Relaxed structures: amorphous Si91Ca9 oxynitride with 77% N

A learned potential made each cell by melting and quenching, and DFT then relaxed it at 0 K.

A cell of the glass, with its volume free (Ca4N46O13Si39), relaxed in r2SCAN+rVV10:
102
Lattice="10.5059 0 0 0 10.5059 0 0 0 10.5059" pbc="T T T"
Ca 8.756 4.989 0.279
N 7.329 6.694 0.34
N 1.014 4.141 0.382
N 9.367 10.208 0.416
Si 5.547 9.851 0.567
Si 8.067 0.797 0.67
N 5.023 2.802 0.7
Si 4.477 4.377 0.854
Si 2.638 0.679 1.113
N 3.811 9.973 1.157
O 6.697 0.254 1.346
N 0.569 8.201 1.389
O 8.756 1.945 1.567
N 5.574 8.353 1.567
Si 6.414 6.813 1.722
Si 10.322 9.736 1.729
N 1.142 0.31 1.945
N 5.194 5.568 1.91
Si 1.386 4.288 2.104
N 3.1 4.427 2.107
N 3.029 7.349 2.191
Si 4.051 8.708 2.265
O 3.044 1.692 2.41
N 8.804 4.294 2.534
Si 1.39 7.408 2.653
Si 9.398 2.781 2.811
Si 3.737 5.89 2.782
N 0.645 2.912 2.899
N 0.924 5.75 2.92
O 9.251 9.876 3.007
Si 1.569 1.493 3.129
N 7.264 6.62 3.171
Ca 4.695 2.84 3.46
Si 8.309 5.425 3.606
N 3.996 9.122 3.952
Si 8.493 0.175 4.214
O 6.842 0.025 4.345
N 9.026 1.791 4.272
N 1.035 7.848 4.325
N 3.642 6.167 4.506
Si 0.547 6.163 4.571
N 1.971 0.909 4.654
N 9.385 6.218 4.74
Ca 7.167 8.202 4.732
Si 3.272 10.264 5.033
Si 3.85 7.789 5.136
N 6.096 2.344 5.293
N 8.053 4.238 5.253
O 8.804 9.68 5.494
Si 9.023 2.741 5.717
N 3.509 3.534 5.67
Si 6.071 0.714 5.772
O 5.313 7.689 5.845
N 4.327 0.721 5.914
Si 3.132 5.149 5.877
N 1.37 5.344 5.854
Si 1.14 8.647 5.87
Si 1.183 1.365 6.139
Si 8.576 5.651 6.112
N 2.817 8.847 6.123
Si 6.742 3.53 6.201
N 0.151 2.788 6.256
O 7.315 6.627 6.382
N 0.599 10.291 6.405
Si 3.874 2.285 6.716
N 10.411 7.972 6.944
Si 9.676 9.554 6.873
Si 0.565 4.337 7.002
Si 5.64 6.45 6.969
N 8.021 2.587 7.098
N 5.932 4.7 7.105
N 6.601 10.401 7.106
N 3.771 6.119 7.171
O 2.375 1.607 7.265
N 9.619 5.293 7.409
Si 9.774 6.881 8.136
N 4.704 2.566 8.287
Ca 3.162 10.059 8.305
N 9.095 10.137 8.291
N 1.406 4.087 8.49
O 8.306 7.475 8.505
Si 7.393 10.353 8.519
N 5.534 7.156 8.578
Si 7.728 2.626 8.729
Si 5.558 4.074 8.704
Si 3.955 6.368 8.882
O 0.154 1.657 9.418
N 7.127 3.973 9.405
Si 6.977 7.513 9.475
N 1.144 9.455 9.471
Si 10.291 10.487 9.498
N 7.608 1.229 9.581
N 0.062 6.581 9.615
Si 1.347 2.766 9.718
N 4.407 4.936 9.704
Si 1.354 5.394 9.674
O 6.78 9.212 9.7
O 4.993 0.351 9.756
N 2.48 6.79 9.758
Si 4.435 1.925 9.911
N 2.668 1.668 10.164
Si 1.118 7.931 10.197

A cell of the glass, with its volume free (Ca4N44O14Si38), relaxed in r2SCAN+rVV10:
100
Lattice="10.5617 0 0 0 10.5617 0 0 0 10.5617" pbc="T T T"
Si 9.236 0.173 0.216
N 6.458 2.527 0.222
N 1.686 0.111 0.426
Si 1.141 1.73 0.375
Si 6.176 0.916 0.499
O 7.648 0.173 0.619
N 9.99 1.633 0.729
N 9.55 9.099 0.787
Si 9.254 3.254 0.897
Si 6.196 5.539 1.295
N 4.727 6.594 1.277
N 3.061 8.841 1.315
Si 3.769 5.111 1.476
O 1.803 2.659 1.576
N 10.295 4.369 1.75
N 5.362 1.252 1.907
N 5.214 4.285 1.943
N 7.544 6.404 1.921
Si 6.213 2.858 2.016
N 7.948 3.608 2.003
Si 4.342 8.062 2.134
Si 1.846 9.934 2.093
O 5.981 8.593 2.191
Si 1.254 3.998 2.339
O 10.054 6.851 2.288
Si 9.905 8.454 2.335
Si 9.092 5.515 2.383
N 2.463 5.237 2.527
Si 7.091 7.689 3.03
N 0.512 9.432 2.982
N 2.687 0.487 3.052
Si 4.321 0.864 3.097
O 8.437 8.622 3.264
Si 8.206 3.227 3.692
N 6.631 2.587 3.772
N 4.044 8.122 3.867
Si 2.36 1.926 4.034
N 3.983 2.359 4.033
N 1.486 3.496 4.007
N 9.457 2.213 4.058
N 8.734 5.01 4.071
Si 2.188 5.334 4.277
N 5.138 0.151 4.503
N 6.463 6.878 4.456
Ca 9.438 10.539 4.469
Si 5.439 1.956 4.82
N 0.843 6.082 4.805
Si 0.157 2.769 5.005
Si 4.78 6.99 4.974
Si 4.146 9.455 5.044
N 1.214 1.343 5.162
N 3.635 5.664 5.244
Si 7.596 5.768 5.186
Si 10.101 5.353 5.497
O 6.816 4.514 5.756
N 2.736 9.609 6.125
N 10.324 3.848 6.206
N 8.791 6.27 6.268
N 4.907 8.316 6.309
Si 1.423 0.174 6.37
N 5.606 2.33 6.401
O 10.496 10.052 6.568
N 8.371 1.114 6.961
Si 5.997 3.904 7.027
Si 3.48 5.293 6.986
N 8.144 8.859 6.978
O 0.2 7.408 7.297
Si 3.378 8.497 7.332
Si 6.783 1.52 7.376
Si 6.445 8.918 7.396
N 5.045 5.169 7.521
Si 9.088 7.408 7.501
Si 9.082 10.272 7.486
O 1.607 1.122 7.671
N 2.827 6.871 7.716
N 5.965 10.538 7.732
N 2.607 3.989 7.775
Ca 9.711 2.838 8.119
N 6.961 3.119 8.202
Si 2.61 2.259 8.324
Si 1.245 6.985 8.461
O 6.16 7.96 8.645
N 4.01 1.631 8.843
Si 4.629 0.132 8.85
N 3.518 9.317 8.851
N 9.557 10.206 9.147
O 0.948 5.567 9.214
N 9.003 7.415 9.186
Ca 4.764 6.435 9.331
Si 2.004 4.358 9.374
N 1.446 2.757 9.59
N 1.18 8.243 9.64
Si 7.218 3.66 9.784
Si 10.04 8.578 9.784
N 8.861 3.821 9.965
Si 2.429 9.279 10.239
O 6.485 5.156 10.264
O 5.398 10.3 10.268
O 3.153 4.836 10.496
Ca 7.253 8.38 10.526

A cell of the glass, with its volume free (Ca3N44O13Si38), relaxed in r2SCAN+rVV10:
98
Lattice="10.3071 0 0 0 10.3071 0 0 0 10.3071" pbc="T T T"
Si 5.228 6.641 0.06
Ca 8.357 1.375 0.224
Si 7.411 4.565 0.283
O 5.856 8.2 0.323
Si 2.494 2.368 0.353
Si 4.676 3.426 0.481
O 6.144 0.584 0.618
N 1.914 0.888 0.813
Si 0.52 7.208 0.839
Ca 7.879 7.369 0.905
N 6.24 3.435 0.992
N 1.338 8.685 1
N 1.405 5.861 1.207
O 8.3 5.23 1.518
N 4.316 6.528 1.525
N 3.401 3.209 1.592
Ca 10.053 3.981 1.55
Si 2.759 6.223 2.147
Si 5.762 0.277 2.277
N 9.906 0.295 2.27
N 4.584 9.484 2.318
Si 1.157 1.07 2.411
N 9.874 7.654 2.425
N 8.205 2.364 2.534
Si 0.525 9.128 2.482
Si 6.647 2.996 2.612
Si 4.644 7.878 2.593
N 1.18 2.636 2.881
N 6.494 7.242 2.891
N 7.333 10.032 2.862
N 5.496 1.763 3.134
Si 2.703 3.256 3.119
Si 8.591 0.891 3.262
N 3.07 7.498 3.336
O 6.23 4.366 3.421
O 2.55 4.915 3.394
N 1.71 10.09 3.458
Si 6.813 5.815 3.817
Si 7.148 8.613 3.753
Si 9.538 6.973 4.042
N 8.45 5.698 4.467
N 0.803 6.619 4.637
O 5.798 8.721 4.649
Si 4.85 1.82 4.742
N 3.346 2.739 4.699
N 8.613 8.362 4.687
Si 2.304 7.529 4.831
Si 1.815 5.297 4.915
Si 2.402 0.029 5.021
N 8.794 0.992 5.01
O 1.104 3.955 5.391
N 6.18 6.132 5.42
N 4.157 0.35 5.462
N 6.153 2.427 5.719
N 3.07 6.187 5.666
N 2.018 8.877 5.79
N 1.299 1.157 5.86
Si 2.028 2.692 5.882
Si 5.358 9.425 6.009
Si 7.725 5.789 6.129
Si 7.492 1.356 6.233
Si 4.698 6.34 6.229
Si 9.935 0.991 6.291
Si 8.388 8.699 6.357
N 7.012 9.942 6.523
N 4.609 8.094 6.816
Si 6.01 3.589 7.12
N 7.552 4.392 7.099
N 8.489 7.058 7.089
N 9.826 9.494 7.19
N 8.914 1.992 7.289
N 4.775 4.894 7.281
Si 1.207 8.738 7.262
O 0.855 7.173 7.394
O 2.095 3.003 7.48
N 10.108 4.741 7.998
Si 8.727 3.601 8.093
Si 9.852 6.478 8.082
N 6.117 2.297 8.236
Si 3.928 8.571 8.346
Si 1.312 4.063 8.465
O 2.26 5.331 8.513
Si 3.845 5.463 8.597
N 2.26 9.273 8.567
N 4.934 9.946 8.82
Si 4.957 1.35 8.851
Si 9.332 9.138 9.036
N 4.111 7.07 9.113
N 7.826 9.517 9.467
N 9.832 7.446 9.606
O 0.038 10.279 9.605
N 3.896 2.24 9.723
N 8.484 3.529 9.748
O 1.296 3.253 9.91
N 6.648 5.887 9.922
Si 6.239 9.565 9.903
O 4.313 4.772 9.972
Si 1.565 9.855 10.116

A cell of the glass, with its volume free (Ca4N44O14Si38), relaxed in r2SCAN+rVV10:
100
Lattice="10.5225 0 0 0 10.5225 0 0 0 10.5225" pbc="T T T"
N 2.135 6.829 0.125
N 6.077 7.886 0.212
Si 9.585 1.14 0.384
Si 5.416 9.448 0.415
N 0.578 2.148 0.467
Si 10.171 5.689 0.938
N 8.159 2.057 1.016
Si 10.49 8.842 0.955
O 3.91 9.175 0.964
N 3.021 1.046 1.208
O 8.999 4.592 1.164
N 6.648 10.353 1.165
Si 6.405 1.496 1.275
N 9.471 10.18 1.313
O 10.055 7.272 1.401
N 4.798 3.763 1.496
O 1.35 9.375 1.563
Si 2.226 6.285 1.689
Si 1.019 3.186 1.821
N 0.999 4.947 1.81
Si 6.48 7.451 1.834
Si 2.79 10.002 1.852
Si 3.874 2.345 2.079
N 6.8 5.895 2.051
O 7.964 8.196 2.06
Si 8.002 9.817 2.071
Si 8.65 3.273 2.151
O 3.686 6.038 2.382
Si 5.956 4.585 2.52
O 2.426 2.946 2.663
N 5.319 1.598 2.755
N 10.195 2.844 2.784
O 7.261 3.575 2.916
N 1.443 6.943 3.161
N 5.783 8.416 3.155
N 2.941 9.505 3.482
N 7.896 10.242 3.717
Ca 8.441 6.727 3.823
Si 1.004 5.489 3.996
N 5.251 4.868 4.094
Si 3.851 5.852 4.058
Si 4.435 8.913 4.074
Si 2.151 8.082 4.191
Si 10.384 2.136 4.31
Si 5.293 1.406 4.489
Si 6.723 9.24 4.48
N 0.063 0.398 4.616
N 8.769 2.196 4.717
N 2.496 4.899 4.664
N 3.709 7.455 4.737
N 10.11 5.272 4.767
Si 8.876 0.455 4.884
N 5.325 10.207 4.914
N 3.959 2.349 5.038
O 1.052 2.788 5.108
Si 2.553 3.276 5.334
Si 6.197 4.33 5.401
O 7.566 5.227 5.369
N 1.034 8.398 5.398
N 7.446 8.177 5.496
N 6.323 2.502 5.62
Si 0.897 10.067 5.846
Si 9.091 5.098 6.148
O 2.231 0.358 6.348
Si 8.037 2.311 6.281
N 8.4 0.58 6.497
Si 4.619 2.785 6.679
N 5.328 4.415 6.872
N 9.308 6.757 6.871
Si 0.296 7.761 6.886
Si 7.817 7.684 7.04
N 2.748 3.06 7.051
N 8.736 3.689 7.092
N 0.097 9.514 7.287
Si 2.741 1.349 7.566
N 4.471 1.43 7.763
N 1.386 7.045 7.952
Si 8.272 0.152 8.139
N 6.537 6.865 8.059
Si 5.399 5.533 8.181
N 7.87 8.969 8.283
N 7.174 1.387 8.492
Ca 2.173 4.804 8.499
O 3.97 6.127 8.507
Si 0.406 10.15 8.824
Si 5.634 0.919 8.895
N 1.901 0.658 8.961
Ca 3.395 8.131 9.066
Si 6.535 8.288 9.105
N 9.593 0.631 9.248
N 5.37 9.72 9.23
Ca 7.923 3.457 9.288
O 5.684 4.418 9.455
Si 0.866 7.119 9.538
O 10.332 5.817 9.839
N 0.287 8.726 9.819
N 3.014 3.175 10.015
Si 2.17 1.734 10.342
N 5.449 1.853 10.401
Si 4.669 3.415 10.352

A cell of the glass, with its volume free (Ca4N46O13Si39), relaxed in r2SCAN+rVV10:
102
Lattice="10.7855 0 0 0 10.7855 0 0 0 10.7855" pbc="T T T"
Si 8.62 1.095 0.311
N 5.871 4.312 0.298
N 2.946 4.65 0.311
N 0.234 4.814 0.311
Si 1.512 3.731 0.42
N 10.277 1.444 0.492
O 3.712 10.603 0.489
Si 6.184 2.651 0.712
O 5.871 9.149 0.664
Si 2.216 10.002 0.738
Si 5.285 10.632 0.742
Si 6.405 7.642 0.975
Si 8.969 8.896 1.02
Si 4.307 4.281 1.213
N 8.25 10.502 1.28
N 7.831 2.339 1.411
N 4.64 2.595 1.5
N 2.028 8.506 1.532
O 1.381 2.854 1.847
Ca 1.749 6.224 1.809
N 7.944 7.686 1.773
N 1.295 0.084 2
Si 0.428 1.53 1.992
O 5.494 6.78 1.977
O 10.192 8.902 2.091
N 5.646 0.283 2.391
Si 0.937 9.292 2.591
Si 7.281 10.738 2.678
N 4.029 5.035 2.792
Si 4.647 1.605 2.85
Si 8.563 2.388 2.998
N 10.085 1.702 3.296
Si 8.417 7.707 3.402
O 3.253 1.109 3.468
Si 4.861 6.46 3.479
N 7.8 9.392 3.692
O 9.814 7.056 3.842
N 5.264 2.721 4.014
N 7.586 1.082 4.081
N 8.075 3.573 4.105
Si 4.263 4.111 4.249
N 4.854 7.982 4.22
N 0.901 8.964 4.324
N 1.53 6.062 4.361
Si 6.334 8.588 4.538
O 0.291 3.627 4.598
O 7.369 7.226 4.618
Si 6.728 2.583 4.716
Si 0.419 7.286 4.722
Si 10.684 2.092 4.935
N 2.868 3.397 4.93
O 5.059 5.428 4.911
Si 2.855 1.572 4.982
Si 1.543 4.543 5.113
Si 8.134 10.43 5.119
N 1.198 1.018 5.269
Si 0.568 10.154 5.56
Si 8.455 3.768 5.784
N 6.584 9.811 5.769
N 9.634 10.362 5.842
N 4.045 0.809 5.981
N 6.894 3.229 6.273
N 9.662 2.528 6.393
N 10.749 7.309 6.396
N 9.109 5.098 6.483
Si 5.165 10.343 6.606
N 1.217 4.701 6.834
Ca 5.932 7.029 6.948
N 4.394 8.943 7.128
N 1.514 9.656 7.052
Si 9.357 6.626 7.203
Si 2.839 8.514 7.235
Si 10.405 4.299 7.376
Si 1.046 6.362 7.406
Si 4.201 1.558 7.542
N 4.37 3.172 7.64
Si 5.961 3.67 7.701
N 2.517 7.008 7.813
N 8.155 7.566 7.846
N 5.668 0.605 7.884
Si 9.611 1.93 8.162
Ca 9.579 9.546 8.243
Si 1.645 0.017 8.327
N 5.93 5.225 8.331
N 0.183 0.947 8.392
O 2.95 0.937 8.352
N 10.501 5.93 8.453
O 6.838 2.851 8.848
N 9.915 3.47 8.783
Ca 3.424 4.897 8.767
Si 6.718 1.234 9.035
N 8.442 0.954 9.229
Si 8.128 7.266 9.568
Si 9.945 4.901 9.848
Si 6.636 5.339 9.897
N 8.375 5.534 9.951
N 1.421 10.416 10.021
Si 0.646 1.204 10.07
O 1.622 2.504 10.103
N 6.475 7.051 10.188
N 9.087 8.502 10.207
N 6.098 1.099 10.615

A cell of the glass, with its volume free (Ca4N46O13Si39), relaxed in r2SCAN+rVV10:
102
Lattice="10.5268 0 0 0 10.5268 0 0 0 10.5268" pbc="T T T"
Si 9.365 2.986 0.248
N 4.435 6.769 0.195
Si 1.853 9.299 0.159
Si 2.05 3.223 0.301
Si 6.068 6.407 0.534
N 0.471 2.526 0.596
N 3.803 3.05 0.726
N 1.68 4.864 0.795
N 1.989 7.693 0.821
Si 6.89 1.532 0.968
N 8.664 1.566 1.009
N 0.468 10.144 1.035
N 6.15 0.038 1.052
N 8.703 4.319 1.122
Si 9.519 5.793 1.376
O 6.416 8.045 1.435
Si 8.069 8.387 1.41
Si 10.366 1.167 1.481
Si 3.49 7.372 1.589
N 6.02 5.107 1.689
O 8.409 6.872 1.935
Si 4.876 3.615 2.016
N 6.326 2.655 2.111
Si 7.319 4.055 2.147
Si 5.495 9.443 2.069
N 3.97 8.874 2.182
Si 1.66 5.325 2.439
N 0.124 6.071 2.622
O 8.394 9.435 2.608
N 3.108 6.204 2.802
O 2.455 1.846 3.139
N 10.435 1.79 3.07
Ca 2.229 9.816 3.573
N 4.347 3.697 3.671
N 8.043 3.861 3.698
O 6.123 9.673 3.745
Si 9.045 2.362 3.845
N 1.787 4.323 3.756
Si 1.189 2.705 3.948
Si 10.206 7.047 3.916
O 7.953 1.174 3.995
Si 7.745 10.097 3.956
Si 3.345 5.102 4.142
N 0.25 8.517 4.227
O 4.133 0.578 4.32
Si 3.603 2.163 4.438
Si 9.027 4.617 4.834
N 10.172 3.293 4.886
N 9.166 6.305 4.957
O 0.5 0.258 5.241
Si 4.943 9.943 5.151
N 2.114 2.291 5.449
N 4.031 8.646 5.447
N 8.335 9.522 5.428
Si 10.076 9.435 5.456
N 3.738 5.724 5.664
Ca 5.958 4.554 5.794
O 4.527 2.543 5.871
N 5.925 0.245 6.295
Si 1.246 1.188 6.378
Si 3.613 7.323 6.4
N 8.751 4.437 6.535
Si 10.32 3.711 6.626
Si 8.613 6.163 6.704
N 6.987 6.442 6.733
N 0.922 4.875 6.876
N 1.91 7.688 6.938
Si 7.385 9.983 6.899
Si 5.383 1.742 7.016
O 10.323 9.262 7.041
N 0.083 2.126 7.228
Ca 2.929 3.87 7.227
N 6.576 2.883 7.297
N 2.037 0.182 7.535
O 8.224 0.734 7.502
Si 0.984 6.344 7.64
Si 1.289 9.107 7.712
N 9.672 6.787 7.924
N 4.564 7.197 7.981
Si 6.342 7.307 7.988
N 6.925 8.893 8.06
Si 9.428 1.515 8.231
N 4.389 1.61 8.479
Si 7.249 2.964 8.752
Si 2.831 0.946 8.906
N 4.475 4.497 8.932
N 2.109 6.089 8.991
N 8.891 2.942 9.097
Si 3.893 6.079 9.162
O 9.926 0.487 9.32
O 2.211 2.507 9.294
N 0.834 8.837 9.341
Si 8.872 7.079 9.461
Ca 5.226 9.747 9.513
Si 4.684 3.005 9.685
N 7.121 6.586 9.652
N 6.353 2.486 10.064
Si 10.089 9.653 10.132
N 3.034 10.337 10.122
Si 1.308 6.338 10.447
N 10.105 6.289 10.414
N 8.767 8.639 10.417
